Relaxed point defects in Li2MgSnSe4 (Pmn21)

Each is one defect in a periodic cell, named by the atoms that it adds and removes. Nearby atoms may have rearranged, and its site needn't be the most stable one. Unless it was free, the lattice is the bulk crystal's, which may come from another functional.

One Mg vacancy (Li12Mg5Se24Sn6, charge -2), loosely relaxed in r2SCAN+rVV10:
47
Lattice="0 7.2822 -6.766 8.2349 0 -6.766 -8.2349 -7.2822 -6.766" pbc="T T T"
Se 0.012 -1.274 -17.749
Mg 0.032 1.158 -16.898
Se 0.003 -6.116 -14.388
Se -2.08 -2.422 -14.358
Se -4.139 1.312 -14.392
Se 6.206 4.808 -14.372
Se 2.066 -2.418 -14.349
Se 4.1 1.122 -14.335
Se -0.047 1.162 -14.335
Li -2.032 -4.84 -13.558
Li 2.09 2.353 -13.555
Sn 0.062 -1.257 -13.544
Mg -4.114 -1.091 -13.522
Li -2.05 2.493 -13.542
Se 4.125 -1.149 -11.1
Se -2.066 -4.827 -10.999
Se 2.074 -4.831 -10.998
Se -0.018 -1.303 -10.99
Se -4.116 -1.126 -10.983
Se 2.069 2.449 -10.964
Se -2.088 2.454 -10.982
Se 6.143 2.462 -10.981
Se 4.139 6.122 -10.997
Sn -4.115 -6.059 -10.153
Li 2.145 -2.373 -10.182
Mg -0.018 1.124 -10.184
Sn 4.109 1.123 -10.164
Li 2.093 4.862 -10.163
Li -6.127 -2.385 -10.078
Li -2.09 -2.392 -10.067
Li 6.167 4.86 -10.128
Sn -4.123 1.239 -10.016
Se 2.071 -2.475 -7.603
Se -2.102 -2.415 -7.562
Se 0.014 1.14 -7.598
Se 4.132 1.295 -7.593
Se 2.055 4.856 -7.598
Li -6.22 -4.779 -6.785
Sn -0.057 -1.289 -6.808
Mg 4.116 -1.138 -6.832
Li -2.114 2.318 -6.798
Li 2.033 2.404 -6.795
Sn -0.007 6.075 -6.755
Se 0.031 -1.288 -4.242
Se 2.074 2.467 -4.239
Mg -0.017 1.129 -3.454
Li -2.12 -2.367 -3.44

One interstitial Sn atom (Li12Mg6Se24Sn7, charge +3, atomic moments summing to 0.7 μB), loosely relaxed in r2SCAN+rVV10:
49
Lattice="0 7.2822 -6.766 8.2349 0 -6.766 -8.2349 -7.2822 -6.766" pbc="T T T"
Se -0.103 -1.304 -17.785
Se 2.307 2.283 -17.809
Sn 1.942 -0.117 -16.418
Mg -1.754 0.21 -16.272
Li 0.308 -3.359 -16.052
Se -1.886 -2.257 -14.575
Se 0.124 1.107 -14.568
Se 4.133 1.237 -14.628
Se -3.85 1.296 -14.557
Se 0.137 -6.037 -14.441
Se 2.114 -2.334 -14.414
Se 6.181 4.91 -14.314
Mg -4.148 -1.113 -13.689
Li -1.965 -4.828 -13.601
Li -1.866 2.575 -13.617
Li 2.169 2.568 -13.642
Sn 0.093 -1.149 -13.35
Se -3.991 -1.04 -11.085
Se 2.244 2.449 -11.114
Se -1.604 2.666 -11.106
Se -2.071 -4.911 -11.03
Se 4.152 -1.223 -11
Se 6.262 2.316 -11.015
Se 0.003 -1.284 -10.881
Se 4.127 6.38 -10.944
Li 5.91 4.675 -10.506
Sn -3.596 1.424 -10.386
Sn -4.35 -5.709 -10.316
Li -2.074 -2.53 -10.197
Li 2.123 -2.516 -10.178
Li 2.218 4.835 -10.207
Mg 0.278 1.168 -10.122
Sn 4.179 1.155 -10.149
Se -1.934 -2.411 -7.708
Se 2.172 -2.341 -7.671
Se 2.048 4.85 -7.655
Se -0.028 1.209 -7.598
Se 4.145 1.424 -7.632
Sn 0.032 6.134 -6.863
Li -5.976 -4.979 -6.802
Sn 0.098 -1.186 -6.816
Mg -3.881 -1.094 -6.77
Mg 4.153 -0.968 -6.785
Li -2.058 2.447 -6.773
Li 1.987 2.455 -6.821
Se 0.136 -1.398 -4.293
Se 1.827 2.754 -4.256
Mg 0.075 0.963 -3.51
Li -1.994 -2.288 -3.339

Se in place of one Li atom (Li11Mg6Se25Sn6, charge +1), loosely relaxed in r2SCAN+rVV10:
48
Lattice="0 7.2822 -6.766 8.2349 0 -6.766 -8.2349 -7.2822 -6.766" pbc="T T T"
Se 0.072 -1.338 -17.734
Mg -0.178 1.071 -16.967
Se 4.063 1.307 -14.468
Se -1.948 -2.477 -14.402
Se -4.117 1.169 -14.413
Se 0.015 1.264 -14.419
Se 6.227 4.727 -14.387
Se 2.104 -2.229 -14.271
Mg -4.076 -1.217 -13.64
Li -2.101 2.391 -13.646
Li -2.033 -4.861 -13.51
Sn -0.084 -1.057 -13.478
Li 2.043 2.463 -13.531
Se 1.41 -4.406 -13.173
Se -2.071 2.482 -11.091
Se -2.134 -4.81 -11.011
Se -4.159 -1.178 -11.043
Se -0.067 -1.218 -10.966
Se 4.189 -1.155 -10.951
Se 2.097 2.428 -11.012
Se 6.197 2.433 -10.973
Se 4.175 6.055 -11.031
Se 1.971 -4.718 -10.816
Li -2.123 -2.409 -10.169
Li 2.071 -2.17 -10.152
Sn -4.04 1.186 -10.229
Li 2.148 4.832 -10.189
Li 6.201 4.847 -10.18
Sn -4.112 -6.15 -10.14
Li -6.105 -2.509 -10.134
Mg 0 1.201 -10.147
Sn 4.145 1.23 -10.11
Se 2.098 -2.448 -7.657
Se -2 -2.456 -7.637
Se 8.101 0.966 -7.602
Se -0.021 1.158 -7.578
Se 4.139 1.275 -7.586
Se 2.107 4.693 -7.636
Sn 0.057 -1.238 -6.773
Mg 4.187 -1.16 -6.827
Mg -3.899 -1.034 -6.722
Li 2.04 2.325 -6.73
Li -2.073 2.353 -6.738
Sn 0.069 5.861 -6.733
Se 0.053 -1.348 -4.24
Se 2.077 2.407 -4.198
Mg 0.033 1.071 -3.457
Li -2.025 -2.43 -3.383

Se in place of one Li atom (Li11Mg6Se25Sn6, charge +3), loosely relaxed in r2SCAN+rVV10:
48
Lattice="0 7.2822 -6.766 8.2349 0 -6.766 -8.2349 -7.2822 -6.766" pbc="T T T"
Se 0.023 -1.366 -17.709
Mg -0.099 1.059 -17.037
Se -0.074 1.281 -14.482
Se 3.99 1.411 -14.516
Se -1.966 -2.448 -14.405
Se 6.163 4.82 -14.422
Se -0.085 -6.261 -14.329
Se 2.077 -2.183 -14.331
Se -4.029 1.143 -14.349
Li 1.946 2.526 -13.566
Li -2.106 -4.784 -13.521
Mg -4.092 -1.372 -13.51
Sn -0.068 -1.049 -13.488
Li -1.993 2.598 -13.545
Se 2.105 -4.908 -11.263
Se -2.026 2.5 -11.059
Se -2.103 -4.811 -11.004
Se -4.111 -1.254 -10.974
Se -0.058 -1.2 -10.984
Se 4.175 -1.136 -10.978
Se 2.091 2.448 -11.045
Se 6.145 2.452 -10.988
Se 4.136 6.046 -10.987
Sn -4.128 -6.128 -10.296
Li 2.079 -2.236 -10.279
Sn -3.887 1.099 -10.211
Li 2.083 4.804 -10.172
Li 6.162 4.811 -10.162
Li -6.121 -2.358 -10.085
Li -2.04 -2.41 -10.129
Mg 0.057 1.203 -10.123
Sn 4.101 1.232 -10.122
Se 2.032 -2.43 -7.745
Se -2.077 -2.369 -7.641
Se -0.041 1.199 -7.563
Se 4.137 1.297 -7.581
Se 2.061 4.743 -7.619
Se -6.202 -5.003 -6.952
Sn 0.02 -1.206 -6.804
Mg 4.077 -1.142 -6.825
Li -2.114 2.413 -6.778
Mg -4.011 -0.95 -6.747
Li 2.011 2.343 -6.708
Sn 0 5.794 -6.673
Se 0.058 -1.341 -4.268
Se 2.048 2.478 -4.042
Mg -0.059 1.054 -3.546
Li -2.041 -2.385 -3.426

Se in place of one Li atom (Li11Mg6Se25Sn6, charge +2, atomic moments summing to 0.6 μB), relaxed in r2SCAN+rVV10:
48
Lattice="0 7.2822 -6.766 8.2349 0 -6.766 -8.2349 -7.2822 -6.766" pbc="T T T"
Se 0.056 -1.355 -17.728
Mg -0.173 1.051 -16.995
Se -1.982 -2.457 -14.403
Se -4.086 1.234 -14.4
Se -0.04 1.23 -14.439
Se 4.015 1.323 -14.444
Se 6.195 4.747 -14.379
Se 2.142 -2.229 -14.309
Mg -4.12 -1.228 -13.597
Li -2.056 2.495 -13.559
Li -2.061 -4.847 -13.521
Sn -0.082 -1.089 -13.479
Li 1.978 2.473 -13.521
Se -2.131 -4.792 -11
Se -4.138 -1.188 -11.024
Se -0.037 -1.248 -10.974
Se 2.093 2.432 -11.008
Se 6.172 2.441 -10.97
Se -2.043 2.474 -11.038
Se 4.157 6.082 -10.995
Se 2.032 -4.79 -10.916
Se 4.19 -1.159 -10.938
Sn -4.158 -6.101 -10.22
Li -2.1 -2.395 -10.157
Li 2.094 -2.221 -10.168
Sn -3.985 1.156 -10.179
Li 2.13 4.828 -10.189
Li 6.186 4.841 -10.176
Li -6.107 -2.471 -10.141
Mg 0.038 1.174 -10.125
Sn 4.128 1.229 -10.106
Se 2.082 -2.459 -7.666
Se -2.005 -2.428 -7.642
Se 8.131 0.976 -7.59
Se -0.031 1.166 -7.563
Se 4.137 1.272 -7.579
Se 2.089 4.715 -7.641
Sn 0.06 -1.226 -6.773
Mg 4.149 -1.158 -6.814
Mg -3.881 -1.009 -6.694
Li 2.034 2.336 -6.736
Li -2.093 2.361 -6.74
Sn 0.04 5.837 -6.72
Se -6.555 -4.571 -6.581
Se 0.05 -1.357 -4.242
Se 2.024 2.446 -4.179
Mg -0.018 1.059 -3.484
Li -2.028 -2.419 -3.37

Se in place of one Mg atom (Li12Mg5Se25Sn6, charge +2), relaxed in r2SCAN+rVV10:
48
Lattice="0 7.2822 -6.766 8.2349 0 -6.766 -8.2349 -7.2822 -6.766" pbc="T T T"
Se -0.004 -1.325 -17.766
Mg -0.048 1.086 -16.982
Se -1.984 -2.486 -14.397
Se 2.037 -2.438 -14.382
Se -4.115 1.239 -14.354
Se 0.032 1.206 -14.391
Se 4.133 1.217 -14.409
Se 6.145 4.839 -14.401
Se -0.026 -6.127 -14.336
Mg -4.134 -1.204 -13.647
Li -2.035 -4.881 -13.492
Sn -0.074 -1.132 -13.49
Li -2.062 2.32 -13.506
Li 2.016 2.467 -13.531
Se 2.063 -4.859 -10.959
Se -2.092 -4.814 -10.956
Se 0.028 -1.283 -10.979
Se -4.094 -1.247 -11.044
Se -2.068 2.424 -10.97
Se 2.059 2.485 -11.021
Se 6.18 2.475 -10.988
Se 4.112 6.124 -10.967
Se 4.117 -1.109 -10.931
Sn -4.118 1.129 -10.303
Li 2.058 -2.458 -10.189
Li -6.138 -2.411 -10.248
Li -2.066 -2.414 -10.22
Mg 0.04 1.132 -10.157
Li 2.088 4.889 -10.153
Li 6.152 4.893 -10.173
Sn -4.133 -6.065 -10.125
Sn 4.116 1.377 -10.094
Se 2.052 -2.403 -7.664
Se -2.001 -2.478 -7.617
Se -0.028 1.196 -7.595
Se 4.092 1.32 -7.584
Se 2.009 4.783 -7.634
Se -4.116 -1.13 -6.77
Mg 4.126 -1.103 -6.76
Sn -0.011 6.044 -6.767
Li -6.187 -4.978 -6.74
Sn 0.074 -1.142 -6.717
Li 2.004 2.429 -6.717
Li -2.006 2.461 -6.729
Se -0.01 -1.296 -4.211
Se 2.05 2.458 -4.174
Li -2.042 -2.461 -3.391
Mg 0 1.128 -3.364

Li in place of one Se atom (Li13Mg6Se23Sn6, charge +4, atomic moments summing to 0.6 μB), loosely relaxed in r2SCAN+rVV10:
48
Lattice="0 7.2822 -6.766 8.2349 0 -6.766 -8.2349 -7.2822 -6.766" pbc="T T T"
Se -0.178 -1.27 -17.849
Mg -0.052 1.141 -16.903
Li 3.821 3.961 -15.947
Se -2.185 -2.276 -14.589
Se -0.148 1.272 -14.352
Se 4.195 1.282 -14.364
Se -0.121 -6.236 -14.187
Se 1.881 -2.423 -14.154
Se 6.137 5.004 -14.216
Li -2.13 -4.574 -13.682
Mg -4.173 -1.037 -13.563
Sn -0.223 -1.096 -13.531
Li 2.02 1.941 -13.419
Li -2.126 2.495 -13.384
Li 1.979 -2.376 -11.499
Se -2.205 -5.005 -11.108
Se 3.964 6.316 -11.102
Se -4.322 -1.291 -10.998
Se -0.199 -1.32 -11.005
Se 2.027 2.251 -10.953
Se 4.207 -1.346 -10.908
Se 6.067 2.272 -10.94
Se -2.191 2.498 -10.864
Se 2.072 -4.782 -10.708
Li 5.999 4.736 -10.371
Li -2.225 -2.521 -10.271
Li 2.199 4.668 -10.325
Mg -0.135 1.078 -10.191
Sn -4.137 1.038 -10.146
Sn -4.314 -5.95 -9.979
Sn 4.05 1.035 -10.036
Li -6.376 -2.337 -9.927
Se 2.217 4.691 -7.748
Se -2.109 -2.414 -7.629
Se 0.094 1.272 -7.6
Se -4.239 -5.862 -7.467
Se 4.059 1.161 -7.473
Mg -4.218 -1.137 -6.768
Sn 0.22 5.853 -6.847
Li -2.021 2.553 -6.741
Li -6.374 -4.886 -6.565
Sn -0.608 -0.807 -6.522
Li 2.108 2.421 -6.537
Mg 5.837 -0.087 -5.925
Se 0.129 -1.237 -4.204
Se 1.92 2.603 -4.064
Li -1.851 -2.367 -3.225
Mg -0.043 1.184 -3.228

Mg in place of one Se atom (Li12Mg7Se23Sn6, charge +3, atomic moments summing to 0.7 μB), relaxed in r2SCAN+rVV10:
48
Lattice="0 7.2822 -6.766 8.2349 0 -6.766 -8.2349 -7.2822 -6.766" pbc="T T T"
Se 0.018 -1.322 -17.778
Se 2.2 2.494 -17.289
Mg -0.044 1.069 -16.895
Mg 4.15 3.846 -16.102
Se -1.997 -2.55 -14.411
Se -0.057 -6.186 -14.341
Se 1.977 -2.496 -14.257
Se -0.019 1.14 -14.337
Se 6.035 4.796 -14.331
Se -4.154 1.188 -14.165
Mg -4.179 -1.43 -13.655
Li -2.036 -4.896 -13.466
Sn -0.089 -1.214 -13.471
Li 1.828 2.519 -13.492
Li -1.979 2.422 -13.446
Sn -4.091 1.03 -11.438
Se -2.015 -4.836 -10.954
Se -4.207 -1.435 -11.04
Se -0.247 -1.083 -10.962
Se 2.166 2.391 -11.039
Se 6.198 2.351 -10.898
Se 4.219 6.095 -10.86
Se 4.135 -1.233 -10.818
Se -2.16 2.637 -10.699
Li 1.768 -2.168 -10.254
Li -2.125 -2.467 -10.182
Li 2.228 4.784 -10.22
Li 6.23 4.803 -10.154
Sn -4.077 -6.051 -10.104
Mg 0.027 1.286 -10.142
Li -6.232 -2.452 -10.027
Sn 4.143 1.238 -9.982
Se 1.908 4.677 -7.725
Se -1.981 -2.51 -7.637
Se 2.136 -2.413 -7.644
Se -0.064 1.172 -7.591
Se 4.063 1.335 -7.483
Sn 0.004 -1.195 -6.78
Sn 0.023 6.021 -6.758
Li 1.95 2.386 -6.675
Li -6.341 -4.881 -6.624
Mg 4.098 -1.049 -6.603
Li -1.867 2.508 -6.562
Mg -4.089 -1.731 -6.524
Se 0.261 -1.26 -4.288
Se 2.123 2.501 -4.177
Mg 0.131 1.135 -3.375
Li -1.773 -2.063 -3.334
